Relaxed point defects in Ca3Ga2N4 (I41/acd)

Each is one defect in a periodic cell, named by the atoms that it adds and removes. Nearby atoms may have rearranged, and its site needn't be the most stable one. Unless it was free, the lattice is the bulk crystal's, which may come from another functional.

One interstitial N atom (Ca24Ga16N33, charge +2, atomic moments summing to 0.7 μB), loosely relaxed in r2SCAN:
73
Lattice="5.6204 5.6204 -7.853 5.6204 -5.6204 -7.853 -5.6204 5.6204 -7.853" pbc="T T T"
N 5.205 5.196 -21.709
Ga 6.508 4.176 -20.621
Ca 3.864 6.869 -20.218
N 5.576 2.784 -19.448
Ca 3.846 4.3 -19.089
N 2.347 3.135 -17.768
Ca 6.898 4.049 -17.658
Ca 4.35 1.476 -17.643
N 5.259 5.941 -17.621
Ga 1.375 1.874 -16.676
N 5.625 2.756 -15.978
Ca 6.917 0.876 -15.832
N 2.855 6.53 -15.757
N 2.791 0.878 -15.685
Ca 9.811 0.996 -15.671
Ca 4.298 4.571 -15.742
N -0.011 2.813 -15.477
Ca 1.429 4.621 -15.467
Ga 7.032 3.684 -14.797
Ga 4.222 1.829 -14.72
Ga 1.429 7.506 -14.739
N 5.271 0.399 -13.863
N 6.001 5.114 -13.855
N 0.364 6.047 -13.898
Ca -1.255 4.076 -13.826
Ca 1.285 1.545 -13.738
N 7.989 2.412 -13.698
N 3.264 3.181 -13.72
N 2.379 8.815 -13.662
Ga 6.555 1.373 -12.788
Ga 4.702 4.156 -12.776
Ga -0.931 7.045 -12.82
N -0.026 2.805 -12.002
Ca 1.977 4.071 -11.994
Ca 3.721 -1.551 -11.857
N 1.883 -0.026 -11.811
N 7.547 -0.024 -11.795
N -1.891 5.584 -11.8
N 3.74 5.585 -11.8
N 5.633 2.759 -11.588
Ca 3.829 1.301 -11.514
Ca 1.771 6.936 -11.461
Ga -0.645 4.368 -11.043
Ga 6.541 -1.431 -10.817
Ga 0.956 1.353 -10.771
N -2.317 2.942 -10.102
N 3.25 -3.176 -9.956
N 2.405 2.43 -9.982
Ca 6.81 1.432 -9.857
N 0.518 5.21 -9.851
N 5.222 -0.445 -9.781
Ca 4.405 4.025 -9.833
N -3.025 3.705 -9.47
Ga 4.224 -1.878 -8.87
Ga 1.423 3.709 -8.895
Ga -1.214 1.673 -8.762
Ca 4.264 0.966 -8.054
N 5.652 2.779 -8.11
N 2.812 -0.923 -7.875
Ca -4.443 4.748 -7.902
N 2.792 4.675 -7.863
N -0.017 2.805 -7.729
Ca 1.506 1.002 -7.413
Ca -1.592 4.528 -7.3
Ga 4.156 3.732 -6.832
N 3.2 2.313 -5.907
Ca 1.288 4.049 -5.881
Ca -1.292 1.487 -5.83
N 0.004 2.783 -4.199
Ca 1.806 -1.46 -4.007
Ca 1.89 1.49 -3.982
Ga -0.933 1.383 -2.959
N 0.298 0.459 -1.814

One interstitial N atom (Ca24Ga16N33, charge -2, atomic moments summing to 0.8 μB), loosely relaxed in r2SCAN:
73
Lattice="5.6204 5.6204 -7.853 5.6204 -5.6204 -7.853 -5.6204 5.6204 -7.853" pbc="T T T"
N 5.313 5.152 -21.831
Ga 6.466 4.229 -20.549
Ca 3.821 6.819 -20.144
Ca 3.642 3.974 -19.683
N 4.929 5.44 -18.728
N 2.34 3.128 -17.854
Ca 4.378 1.563 -17.723
Ca 6.865 4.228 -17.665
N 8.822 2.303 -17.6
Ga 1.391 1.904 -16.693
Ca 4.108 4.703 -16.654
Ca 7.078 1.101 -15.961
N 5.561 2.917 -15.925
N 2.797 0.954 -15.708
N 2.84 6.497 -15.726
Ca 9.952 0.962 -15.642
N 0.036 2.862 -15.489
Ca 1.655 4.523 -15.096
Ga 4.201 1.964 -14.728
Ga 6.974 3.797 -14.716
Ga 1.411 7.472 -14.739
N 5.218 0.454 -13.92
N 0.345 6.002 -13.913
Ca -1.261 3.996 -13.764
Ca 1.338 1.486 -13.702
N 7.932 2.429 -13.691
N 3.203 3.192 -13.589
N 2.325 8.73 -13.615
Ga 6.484 1.392 -12.795
Ga 4.684 4.196 -12.757
Ga -0.937 6.941 -12.8
Ca 3.853 -1.282 -12.431
N -0.069 2.783 -11.988
N 1.987 -0.005 -11.816
N 7.42 -0.044 -11.84
Ca 1.84 4.092 -11.768
N -1.917 5.578 -11.792
N 3.693 5.608 -11.779
Ca 1.868 7.106 -11.619
N -0.055 8.302 -11.627
N 5.6 2.763 -11.542
Ca 3.799 1.321 -11.256
Ga 6.471 -1.432 -10.801
Ga 0.803 1.307 -10.758
Ga -0.943 4.186 -10.804
N 2.371 2.553 -9.979
N 5.138 -0.431 -9.816
Ca 6.973 1.469 -9.836
N -2.345 3.26 -9.764
Ca 4.422 4.054 -9.832
N 0.368 5.205 -9.721
N 0.097 0.698 -9.026
Ga 4.186 -1.879 -8.869
Ga 1.422 3.758 -8.812
Ga -1.318 1.98 -8.71
N 5.654 2.767 -8.136
Ca -4.174 4.606 -8.078
Ca 4.381 0.871 -7.964
Ca -1.275 4.768 -7.866
N 2.822 -0.895 -7.822
N 2.823 4.735 -7.842
N 0.017 2.956 -7.472
Ca 1.545 1.062 -7.36
Ga 4.24 3.702 -6.938
Ca -1.238 1.449 -5.901
N 3.25 2.345 -5.901
Ca 1.251 4.134 -5.914
N 0.543 -0.422 -5.71
Ca 1.745 1.325 -4.071
N -0.078 2.771 -4.133
Ca 1.867 -1.562 -3.843
Ga -0.978 1.404 -2.923
N 0.344 0.431 -1.837

One interstitial Ca atom (Ca25Ga16N32, charge +2), loosely relaxed in r2SCAN:
73
Lattice="5.6204 5.6204 -7.853 5.6204 -5.6204 -7.853 -5.6204 5.6204 -7.853" pbc="T T T"
N 5.141 5.135 -21.673
Ga 6.513 4.196 -20.639
Ca 3.902 6.874 -20.25
Ca 3.66 3.881 -20.051
N 5.537 2.821 -19.427
N 2.3 3.098 -17.925
Ca 4.299 1.623 -17.683
Ca 6.806 4.131 -17.651
Ca 3.268 5.169 -17.671
Ga 1.375 1.903 -16.712
Ca 7.027 1.041 -15.936
N 5.609 2.893 -15.91
N 2.803 6.47 -15.765
N 2.796 0.973 -15.69
Ca 9.929 0.967 -15.665
N 0.006 2.863 -15.509
Ca 4.544 4.766 -15.287
Ca 1.552 4.528 -15.099
Ga 4.232 1.917 -14.697
Ga 7.11 3.762 -14.69
Ga 1.405 7.488 -14.724
N 5.288 0.467 -13.862
N 0.372 6.039 -13.85
Ca 1.33 1.478 -13.743
N 3.295 3.289 -13.661
Ca -1.242 4.054 -13.74
N 8.01 2.438 -13.635
N 2.343 8.761 -13.62
Ga 6.562 1.406 -12.758
Ga -0.95 6.94 -12.792
Ga 4.74 4.207 -12.619
N -0.058 2.803 -11.97
Ca 3.693 -1.461 -11.92
N 1.834 0.013 -11.791
Ca 1.842 4.123 -11.824
N -1.918 5.601 -11.789
N 3.7 5.626 -11.767
N 7.58 0.007 -11.721
N 5.618 2.79 -11.514
Ca 1.769 7.02 -11.539
Ca 3.808 1.322 -11.401
Ga 6.436 -1.447 -10.845
Ga 0.905 1.436 -10.771
Ga -0.949 4.235 -10.76
N 3.2 -3.188 -9.9
N 5.102 -0.414 -9.893
N 2.366 2.499 -9.941
Ca 6.786 1.639 -9.813
Ca 4.347 4.084 -9.815
N -2.397 3.329 -9.731
N 0.377 5.233 -9.728
N -0.28 0.51 -9.548
Ga 4.195 -1.863 -8.866
Ga -1.363 1.995 -8.783
Ga 1.4 3.789 -8.847
Ca -4.132 4.62 -8.235
N 5.639 2.812 -8.115
Ca 4.352 0.887 -7.973
N 2.805 4.732 -7.862
N 2.829 -0.89 -7.84
Ca -1.352 4.736 -7.703
Ca 1.511 1.083 -7.607
N -0.001 2.858 -7.581
Ga 4.223 3.691 -7.01
N 3.238 2.307 -5.967
Ca 1.133 4.116 -5.939
N 0.501 -0.428 -5.812
Ca -1.305 1.675 -5.838
Ca 1.727 1.293 -4.181
N -0.045 2.811 -4.194
Ca 1.926 -1.549 -3.804
Ga -0.976 1.411 -2.931
N 0.314 0.445 -1.838

One interstitial Ga atom (Ca24Ga17N32, charge +3), loosely relaxed in r2SCAN:
73
Lattice="5.6204 5.6204 -7.853 5.6204 -5.6204 -7.853 -5.6204 5.6204 -7.853" pbc="T T T"
N 5.17 5.192 -21.657
Ga 6.579 4.21 -20.694
Ca 3.936 6.908 -20.228
Ca 3.801 3.938 -19.876
N 5.68 2.782 -19.467
Ca 6.76 4.065 -17.697
Ga 3.142 5.457 -17.699
Ca 4.337 1.589 -17.648
N 2.458 3.54 -17.616
N 5.034 6.065 -17.607
Ga 1.457 1.982 -16.665
N 2.764 6.475 -15.962
N 5.634 2.821 -15.894
N 2.85 0.984 -15.701
Ca 6.982 0.974 -15.73
Ca 9.943 0.975 -15.706
Ca 1.212 4.721 -15.637
N 0.007 2.833 -15.466
Ca 4.271 4.543 -15.396
Ga 7.052 3.766 -14.699
Ga 1.356 7.539 -14.732
Ga 4.277 1.849 -14.647
N 0.432 6.035 -13.877
Ca 1.33 1.533 -13.781
N 6 5.216 -13.81
N 5.344 0.423 -13.747
Ca -1.284 4.088 -13.748
N 7.994 2.468 -13.61
N 3.33 3.167 -13.581
Ga -0.85 6.979 -12.791
Ga 6.582 1.481 -12.689
Ga 4.754 4.228 -12.652
Ca 1.786 4.308 -12.293
N -0.02 2.845 -11.961
Ca 3.724 -1.473 -11.913
N 1.853 0.001 -11.783
N -1.876 5.64 -11.813
N 3.738 5.656 -11.766
N 7.667 0.093 -11.53
Ca 3.752 1.42 -11.502
N 5.621 2.856 -11.508
Ca 1.796 6.894 -11.192
Ga 0.867 1.442 -10.852
Ga 6.479 -1.386 -10.796
Ga -0.906 4.276 -10.748
N 3.29 -3.142 -9.929
N 5.179 -0.375 -9.762
Ca 6.686 1.734 -9.796
N 2.292 2.317 -9.798
Ca 4.265 4.111 -9.838
N -2.401 3.426 -9.727
N 0.407 5.265 -9.706
Ga 4.167 -1.823 -8.851
Ga 1.394 3.779 -8.887
Ga -1.418 2.069 -8.83
Ca -4.145 4.654 -8.222
N 5.591 2.859 -8.097
Ca 4.116 1.047 -8.042
N 2.78 -0.889 -7.851
N 2.812 4.722 -7.883
Ca 1.271 0.963 -7.846
N -0.033 2.822 -7.601
Ca -1.427 4.675 -7.529
Ga 4.238 3.763 -6.952
N -3.199 3.258 -5.968
Ca 1.229 4.019 -5.955
Ca -1.327 1.615 -5.858
N 3.291 2.403 -5.878
Ca 1.77 1.213 -4.519
N 0.087 2.851 -4.153
Ca 1.944 -1.475 -3.692
Ga -0.863 1.459 -2.954
N 0.445 0.545 -1.879

One interstitial Ga atom (Ca24Ga17N32, charge +1), loosely relaxed in r2SCAN:
73
Lattice="5.6204 5.6204 -7.853 5.6204 -5.6204 -7.853 -5.6204 5.6204 -7.853" pbc="T T T"
N 5.018 5.182 -21.556
Ga 6.399 4.219 -20.604
Ca 3.757 6.928 -20.093
N 5.583 2.81 -19.381
Ca 3.763 4.241 -19.286
N 2.371 3.068 -17.774
Ca 4.358 1.629 -17.692
Ca 6.914 4.135 -17.714
Ga 1.429 1.787 -16.661
N 5.638 2.875 -16.004
Ca 7.085 1.064 -15.907
Ca 4.282 4.716 -15.816
N 2.772 6.551 -15.68
N 2.8 0.82 -15.581
Ca 9.977 0.83 -15.625
N -0.003 2.74 -15.419
Ca 1.444 4.588 -15.345
Ga 4.248 1.97 -14.781
Ga 6.992 3.788 -14.71
Ga 1.334 7.472 -14.7
N 5.398 0.483 -14.121
N 3.206 3.327 -13.857
N 5.964 5.219 -13.803
N 0.331 6.041 -13.779
Ca 1.18 1.649 -13.727
Ca -1.32 4.052 -13.687
N 2.21 8.827 -13.689
N 7.92 2.509 -13.579
Ca 3.352 -0.492 -13.413
Ga 6.443 1.406 -12.774
Ga 4.63 4.17 -12.793
Ga -0.974 7.032 -12.72
N -0.095 2.839 -12.013
N 1.723 0.157 -11.914
Ca 1.882 4.053 -11.895
N 7.434 -0.024 -11.762
N -1.962 5.62 -11.766
N 3.682 5.551 -11.75
N 5.458 2.689 -11.578
Ca 1.776 6.984 -11.545
Ga 3.95 -1.943 -11.229
Ca 3.799 0.964 -10.906
Ga -0.955 4.214 -10.871
Ga 0.799 1.444 -10.81
Ga 6.573 -1.419 -10.668
N 2.284 2.398 -9.883
N 3.352 -3.318 -9.79
Ca 6.913 1.455 -9.779
N -2.396 3.284 -9.833
Ca 4.331 3.917 -9.806
N 0.426 5.195 -9.827
N -0.434 0.443 -9.711
N 5.401 -0.466 -9.425
Ga -1.456 1.893 -8.843
Ga 1.415 3.752 -8.842
Ga 4.271 -1.922 -8.662
Ca -4.11 4.463 -8.21
N 5.559 2.787 -8.068
Ca -1.157 4.73 -8.144
N 2.796 -0.911 -7.866
N 2.777 4.699 -7.854
Ca 4.32 0.913 -7.73
Ca 1.381 1.03 -7.647
N -0.049 2.845 -7.591
Ga 4.14 3.728 -6.827
Ca -1.352 1.648 -5.869
Ca 1.21 4.137 -5.881
N 3.191 2.363 -5.829
Ca 1.801 1.395 -4.19
N -0.086 2.743 -3.982
Ca 1.76 -1.508 -3.747
Ga -0.895 1.171 -2.886
N 0.405 0.295 -1.809

One interstitial Ga atom (Ca24Ga17N32, charge +2, atomic moments summing to 0.7 μB), loosely relaxed in r2SCAN:
73
Lattice="5.6204 5.6204 -7.853 5.6204 -5.6204 -7.853 -5.6204 5.6204 -7.853" pbc="T T T"
N 5.071 5.187 -21.543
Ga 6.41 4.169 -20.581
Ca 3.764 6.946 -20.045
N 5.559 2.796 -19.375
Ca 3.761 4.248 -19.278
N 2.349 3.074 -17.779
Ca 4.338 1.626 -17.697
Ca 6.867 4.118 -17.673
Ga 1.415 1.803 -16.654
N 5.624 2.865 -15.993
Ca 7.071 1.061 -15.899
Ca 4.284 4.719 -15.797
N 2.763 6.547 -15.691
N 2.793 0.812 -15.575
Ca 9.967 0.839 -15.557
N -0.004 2.755 -15.423
Ca 1.457 4.582 -15.313
Ga 4.247 1.972 -14.772
Ga 6.993 3.782 -14.694
Ga 1.331 7.469 -14.697
N 5.392 0.484 -14.103
N 3.202 3.311 -13.827
N 5.964 5.218 -13.795
N 0.3 6.034 -13.811
Ca 1.18 1.621 -13.716
Ca -1.309 4.053 -13.687
N 7.936 2.493 -13.588
N 2.234 8.752 -13.598
Ca 3.365 -0.531 -13.489
Ga 6.459 1.411 -12.776
Ga 4.636 4.176 -12.783
Ga -0.997 7.027 -12.734
N -0.055 2.804 -12.008
N 1.811 0.058 -11.856
Ca 1.892 4.047 -11.873
N 7.442 -0.011 -11.758
N -1.964 5.617 -11.763
N 3.679 5.561 -11.75
N 5.485 2.714 -11.573
Ca 1.743 6.965 -11.574
Ga 3.944 -1.935 -11.204
Ca 3.834 1.053 -10.989
Ga -0.939 4.199 -10.881
Ga 0.841 1.416 -10.778
Ga 6.575 -1.407 -10.695
N 3.313 -3.231 -9.859
N 2.315 2.394 -9.875
N -2.389 3.267 -9.858
Ca 6.921 1.47 -9.786
Ca 4.343 3.95 -9.792
N 0.443 5.181 -9.84
N -0.421 0.432 -9.706
N 5.269 -0.495 -9.57
Ga -1.45 1.889 -8.846
Ga 1.432 3.747 -8.84
Ga 4.251 -1.916 -8.64
Ca -4.107 4.479 -8.265
Ca -1.138 4.73 -8.183
N 5.576 2.798 -8.053
N 2.796 4.71 -7.855
N 2.79 -0.916 -7.838
Ca 4.292 0.932 -7.773
Ca 1.382 1.028 -7.618
N -0.048 2.849 -7.598
Ga 4.159 3.734 -6.815
Ca -1.366 1.643 -5.874
Ca 1.22 4.142 -5.892
N 3.177 2.377 -5.828
Ca 1.784 1.409 -4.172
N -0.116 2.806 -4.016
Ca 1.776 -1.507 -3.784
Ga -0.928 1.186 -2.884
N 0.375 0.337 -1.805

N in place of one Ca atom (Ca23Ga16N33, charge +1), loosely relaxed in r2SCAN:
72
Lattice="5.6204 5.6204 -7.853 5.6204 -5.6204 -7.853 -5.6204 5.6204 -7.853" pbc="T T T"
N 5.233 5.078 -21.689
Ga 6.614 4.227 -20.636
Ca 3.805 7.086 -19.641
Ca 3.861 4.159 -19.55
N 5.64 2.767 -19.385
N 2.456 3.109 -17.787
Ca 4.411 1.498 -17.694
Ca 6.945 4.12 -17.662
N 5.17 6.011 -17.708
N 8.88 2.266 -17.587
Ga 1.437 1.839 -16.641
Ca 7.133 0.967 -16.309
Ca 4.146 4.549 -16.141
N 5.705 2.796 -15.941
N 2.866 0.864 -15.691
N 2.804 6.507 -15.75
Ca 1.389 4.61 -15.459
N 0.044 2.716 -15.427
Ca 9.762 1.01 -15.122
Ga 4.278 1.924 -14.757
Ga 7.019 3.653 -14.713
Ga 1.394 7.478 -14.739
N 5.324 0.402 -13.977
N 3.203 3.419 -14.039
Ca -1.258 4.122 -13.751
Ca 1.479 1.611 -13.665
N 0.484 6.035 -13.732
N 6.12 5.017 -13.582
N 8.024 2.434 -13.531
Ga 6.777 1.094 -13.063
Ga 4.471 4.312 -12.921
Ga -0.909 6.976 -12.771
Ca 1.724 4.405 -12.171
Ca 4.09 -0.66 -12.027
N 0.056 2.788 -11.991
N 7.526 -0.067 -11.789
N 1.9 -0.026 -11.763
N -1.934 5.555 -11.796
N 3.697 5.71 -11.826
Ca 1.994 7.319 -11.765
N 4.441 2.629 -11.261
N 3.167 2.711 -11.114
Ga 6.611 -1.512 -10.768
Ga 0.911 1.33 -10.845
Ga -0.96 4.148 -10.817
N -2.413 3.089 -9.977
N 2.539 2.28 -9.936
Ca 6.884 1.43 -9.781
Ca 4.307 4.421 -9.731
N 0.327 5.066 -9.718
N 5.381 -0.578 -9.639
Ga -1.383 1.809 -8.867
Ga 1.366 3.661 -8.855
Ga 4.269 -1.995 -8.8
Ca 4.122 0.973 -8.566
N 5.608 2.739 -8.107
Ca -4.272 4.632 -7.965
N 2.79 4.63 -7.87
N 2.848 -0.936 -7.817
N 0.08 2.674 -7.7
Ca -1.355 4.603 -7.711
Ca 1.582 0.893 -7.097
Ga 4.231 3.611 -6.888
Ca -1.302 1.669 -5.911
N -3.219 3.227 -5.881
Ca 1.298 3.938 -5.935
N 3.218 2.388 -5.74
N -0.045 2.865 -4.158
Ca 1.841 1.464 -3.895
Ca 1.768 -1.422 -3.716
Ga -0.908 1.471 -2.936
N 0.479 0.416 -1.968

N in place of one Ca atom (Ca23Ga16N33, charge +3), loosely relaxed in r2SCAN:
72
Lattice="5.6204 5.6204 -7.853 5.6204 -5.6204 -7.853 -5.6204 5.6204 -7.853" pbc="T T T"
N 5.142 5.169 -21.586
Ga 6.551 4.249 -20.636
Ca 3.798 7.061 -19.757
Ca 3.834 4.069 -19.522
N 5.728 2.723 -19.394
N 2.268 3.008 -18.002
Ca 6.829 4.108 -17.682
Ca 4.282 1.524 -17.645
Ga 3.917 7.272 -16.811
Ga 1.342 1.827 -16.749
Ca 7.182 1.105 -16.642
N 5.632 2.734 -15.902
N 2.602 6.404 -15.849
N 2.784 0.914 -15.726
N -0.036 2.712 -15.542
Ca 4.362 4.738 -15.523
Ca 1.366 4.562 -15.44
Ca 9.645 1.064 -15.041
Ga 1.371 7.514 -14.822
Ga 4.226 1.869 -14.725
Ga 7.034 3.618 -14.695
Ca 7.112 -1.129 -13.831
N 0.437 6.052 -13.81
N 5.106 0.394 -13.655
Ca 1.244 1.535 -13.741
N 3.23 3.229 -13.681
Ca -1.344 4.143 -13.731
N 6.093 5.084 -13.721
N 8.033 2.38 -13.581
Ga 6.489 1.457 -12.743
Ga 4.673 4.247 -12.691
Ga -0.874 7.003 -12.737
Ca 1.68 4.384 -12.246
Ca 2.164 7.283 -12.145
Ca 3.834 -1.269 -11.96
N 0.047 2.787 -11.919
N 7.567 0.026 -11.793
N 1.876 0.008 -11.732
Ca 3.666 1.591 -11.749
N -1.865 5.597 -11.742
N 3.578 5.412 -11.558
N 5.591 2.79 -11.531
Ga 0.927 1.414 -10.696
Ga -0.953 4.132 -10.735
Ga 6.774 -1.179 -10.598
Ga 4.491 6.693 -10.55
N 3.301 -3.129 -10.116
N -2.423 3.112 -9.907
N 5.238 -0.501 -9.781
Ca 6.753 1.604 -9.829
Ca 4.423 3.959 -9.792
N 2.401 2.272 -9.682
N -0.291 0.49 -9.477
N 0.195 4.963 -9.431
Ga 1.659 3.852 -9.04
Ga 4.241 -1.962 -8.871
Ca 4.146 0.934 -8.235
N 5.554 2.783 -8.071
Ca -4.313 4.656 -8.018
N 2.808 -0.997 -7.872
N 2.867 4.807 -7.919
Ca -1.484 4.657 -7.572
Ca 1.401 0.884 -7.529
N -0.275 2.602 -7.065
Ga 4.234 3.696 -6.871
N -3.304 3.352 -5.988
N -0.317 2.513 -5.886
N 3.198 2.466 -5.764
N -0.265 2.524 -4.709
Ca 1.833 1.368 -4.142
Ca 1.804 -1.423 -3.693
N 0.475 0.368 -2.044

N in place of one Ca atom (Ca23Ga16N33, charge -1), loosely relaxed in r2SCAN:
72
Lattice="5.6204 5.6204 -7.853 5.6204 -5.6204 -7.853 -5.6204 5.6204 -7.853" pbc="T T T"
N 5.227 5.134 -21.692
Ga 6.618 4.163 -20.649
Ca 3.815 4.08 -19.659
Ca 3.874 7.033 -19.728
N 5.662 2.754 -19.423
N 2.441 3.086 -17.833
Ca 4.291 1.47 -17.705
Ca 6.986 3.966 -17.719
N 8.801 2.222 -17.498
Ga 1.402 1.877 -16.681
Ca 4.009 4.515 -16.347
Ca 7 0.97 -15.968
N 5.656 2.884 -15.928
N 2.819 0.932 -15.673
N 2.761 6.505 -15.724
Ca 9.835 0.962 -15.459
N 0.034 2.764 -15.444
Ca 1.418 4.636 -15.178
Ga 1.316 7.527 -14.765
Ga 4.269 1.966 -14.733
Ga 7.044 3.714 -14.7
N 5.375 0.469 -13.992
N 3.263 3.463 -13.98
N 0.324 6.12 -13.828
Ca 1.279 1.454 -13.703
Ca -1.245 4.099 -13.735
N 8.027 2.46 -13.54
Ga 4.481 4.67 -13.174
Ga 6.699 1.232 -12.847
Ga -1.007 7.015 -12.806
N 0.107 2.789 -12.001
Ca 4.128 -0.22 -11.87
N 1.856 -0.068 -11.758
N 7.56 -0.106 -11.777
N -1.927 5.581 -11.776
N 3.659 5.699 -11.834
N 4.318 2.426 -11.663
Ca 2.23 3.66 -11.75
N 5.578 2.485 -11.478
Ca 1.62 6.707 -11.447
Ga -0.88 4.163 -10.825
Ga 6.576 -1.511 -10.741
Ga 1.002 1.289 -10.707
N -2.362 3.09 -10
Ca 4.386 4.055 -9.87
Ca 6.932 1.365 -9.771
N -0.405 0.423 -9.713
N 0.367 5.153 -9.713
N 5.34 -0.52 -9.62
N 2.29 2.281 -9.641
Ga 4.236 -1.947 -8.804
Ga -1.428 1.865 -8.803
Ga 1.351 3.704 -8.768
Ca 4.072 0.988 -8.376
N 5.549 2.784 -8.165
Ca -4.297 4.631 -8.04
N 2.816 -0.932 -7.831
N 2.775 4.693 -7.841
Ca 1.225 0.892 -7.633
N -0.085 2.804 -7.564
Ca -1.437 4.673 -7.605
Ga 4.182 3.697 -6.908
N -3.305 3.374 -6.116
Ca 1.227 4.022 -5.887
Ca -1.492 1.959 -5.787
N 0.592 -0.469 -5.736
N 3.179 2.472 -5.744
Ca 1.694 1.361 -4.149
N -0.123 2.913 -4.085
Ca 1.811 -1.512 -3.736
Ga -1.019 1.473 -2.894
N 0.361 0.433 -1.914

N in place of one Ca atom (Ca23Ga16N33, charge -3), loosely relaxed in r2SCAN:
72
Lattice="5.6204 5.6204 -7.853 5.6204 -5.6204 -7.853 -5.6204 5.6204 -7.853" pbc="T T T"
N 5.238 5.127 -21.711
Ga 6.632 4.146 -20.664
Ca 3.777 7.141 -19.734
N 5.69 2.744 -19.449
Ca 3.86 4.234 -19.419
N 2.42 3.057 -17.863
Ca 7.042 3.897 -17.766
N 4.924 6.004 -17.793
Ca 4.332 1.544 -17.68
N 8.825 2.175 -17.472
Ga 1.397 1.856 -16.676
Ca 7.002 0.967 -15.982
N 5.682 2.863 -16.01
Ca 4.319 4.72 -15.922
N 2.799 0.91 -15.685
N 2.724 6.525 -15.746
N 0.044 2.729 -15.429
Ca 9.758 0.986 -15.348
Ca 1.446 4.633 -15.265
Ga 4.244 1.94 -14.765
Ga 7.091 3.775 -14.794
Ga 1.296 7.509 -14.784
N 5.365 0.489 -14.03
N 3.316 3.404 -13.943
Ca -1.183 4.193 -13.767
N 0.388 6.116 -13.77
Ca 1.235 1.457 -13.711
N 8.081 2.473 -13.699
Ga 6.614 1.434 -12.895
Ga 4.713 4.328 -12.917
Ga -0.996 7.066 -12.821
N 0.093 2.825 -12.018
Ca 4.154 -0.241 -11.928
N 7.451 -0.01 -11.816
N 3.693 5.529 -11.761
N -1.902 5.624 -11.799
N 1.846 -0.061 -11.736
N 5.621 2.802 -11.709
Ca 2.416 3.334 -11.704
Ca 1.58 6.515 -11.551
N 4.488 2.076 -11.111
Ga 6.576 -1.506 -10.76
Ga -0.886 4.201 -10.838
Ga 0.838 1.225 -10.685
N -2.397 3.165 -10.004
Ca 6.733 1.462 -9.889
Ca 4.427 4.071 -9.833
N 0.281 5.189 -9.654
N 5.384 -0.629 -9.6
N 2.033 2.238 -9.591
Ca 3.964 1.067 -9
Ga -1.501 1.868 -8.856
Ga 4.262 -1.98 -8.801
Ga 1.241 3.713 -8.76
N 5.489 2.754 -8.108
Ca -4.31 4.603 -8.036
N 2.859 -0.864 -7.918
N 2.734 4.665 -7.829
N -0.134 2.757 -7.56
Ca -1.458 4.642 -7.602
Ca 1.608 1.128 -7.318
Ga 4.146 3.67 -6.875
N -3.285 3.354 -6.13
N 0.496 -0.39 -5.968
Ca -1.442 1.804 -5.814
Ca 1.223 4.115 -5.847
N 3.135 2.513 -5.668
N -0.128 2.872 -4.111
Ca 1.748 1.459 -3.985
Ca 1.814 -1.432 -3.776
Ga -1.033 1.397 -2.889
N 0.421 0.417 -1.956

N in place of one Ca atom (Ca23Ga16N33, charge +2, atomic moments summing to 0.7 μB), loosely relaxed in r2SCAN:
72
Lattice="5.6204 5.6204 -7.853 5.6204 -5.6204 -7.853 -5.6204 5.6204 -7.853" pbc="T T T"
N 5.157 5.156 -21.581
Ga 6.564 4.249 -20.633
Ca 3.841 4.072 -19.555
Ca 3.785 7.094 -19.582
N 5.743 2.719 -19.391
N 2.293 3.027 -17.974
Ca 6.853 4.127 -17.688
Ca 4.294 1.528 -17.644
Ca 7.23 1.107 -16.728
Ga 1.342 1.824 -16.748
N 5.654 2.709 -15.903
N 2.603 6.412 -15.852
N 2.792 0.918 -15.725
Ca 4.342 4.718 -15.568
N -0.05 2.69 -15.538
Ca 1.344 4.576 -15.449
Ca 9.596 1.065 -14.932
Ga 1.357 7.508 -14.827
Ga 4.236 1.857 -14.714
Ga 7.042 3.603 -14.694
Ca 7.002 -1.263 -13.822
N 0.438 6.047 -13.801
Ca 1.238 1.53 -13.74
N 3.229 3.216 -13.678
Ca -1.353 4.135 -13.718
N 6.083 5.054 -13.742
N 5.104 0.404 -13.631
N 8.052 2.427 -13.508
Ga 6.512 1.446 -12.741
Ga 4.668 4.243 -12.706
Ga -0.87 6.998 -12.735
Ca 1.686 4.378 -12.226
Ca 2.192 7.282 -12.202
Ca 3.877 -1.316 -12.002
N 0.036 2.786 -11.928
N 7.571 0.008 -11.817
N 1.89 0.006 -11.732
Ca 3.685 1.571 -11.738
N -1.871 5.605 -11.742
N 3.588 5.424 -11.569
N 5.591 2.795 -11.517
Ga 0.933 1.413 -10.689
Ga -0.96 4.148 -10.728
Ga 6.792 -1.172 -10.595
N 3.323 -3.104 -10.172
N 5.265 -0.5 -9.754
Ca 6.779 1.617 -9.812
N -2.408 3.143 -9.846
Ca 4.431 4.02 -9.795
N 2.404 2.283 -9.687
N -0.315 0.502 -9.495
N 0.223 4.979 -9.468
Ga 1.654 3.846 -9.015
Ga 4.241 -1.976 -8.876
Ga -1.611 1.762 -8.762
Ca 4.118 0.948 -8.255
N 5.553 2.792 -8.081
Ca -4.297 4.669 -8.027
N 2.808 -1.002 -7.874
N 2.852 4.813 -7.894
Ca -1.452 4.655 -7.573
Ca 1.352 0.918 -7.478
N -0.336 2.611 -7.112
Ga 4.231 3.704 -6.875
N -3.326 3.365 -6.016
N -0.651 2.246 -5.933
N 3.225 2.456 -5.768
N -0.207 2.529 -4.797
Ca 1.811 1.404 -4.146
Ca 1.804 -1.414 -3.706
Ga -1.055 1.143 -2.826
N 0.505 0.385 -2.09
